Relaxed structures from a DFT study of gaseous InMeF2; name: difluoro(methyl)indium

They can include metastable forms and fragments. An ion may have rearranged or come apart. Learned potentials proposed many of the starting structures.

The neutral form of InMeF2 (1 C, 2 F, 3 H and 1 In atoms, singlet), relaxed in ωB97X-D3(BJ):
7
pbc="F F F"
In 0.54 0.468 0.738
C -0.564 -0.502 -0.775
H -1.294 0.198 -1.182
H 0.109 -0.821 -1.568
H -1.084 -1.36 -0.352
F 2.127 1.567 0.494
F 0.166 0.45 2.646

The cation of InMeF2 (1 C, 2 F, 3 H and 1 In atoms, charge +1, doublet), relaxed in ωB97X-D3(BJ):
7
pbc="F F F"
In 0.717 0.613 0.964
C -0.582 -0.496 -0.775
H -0.926 0.407 -1.277
H 0.242 -1.044 -1.23
H -1.262 -1.026 -0.11
F 1.831 1.698 -0.082
F -0.019 -0.151 2.509

The anion of InMeF2 (1 C, 2 F, 3 H and 1 In atoms, charge -1, doublet), relaxed in ωB97X-D3(BJ):
7
pbc="F F F"
In 0.662 0.81 0.773
C -0.66 -0.082 -0.759
H -1.689 0.262 -0.63
H -0.312 0.178 -1.762
H -0.622 -1.169 -0.632
F 2.522 0.016 0.448
F 0.099 -0.015 2.562
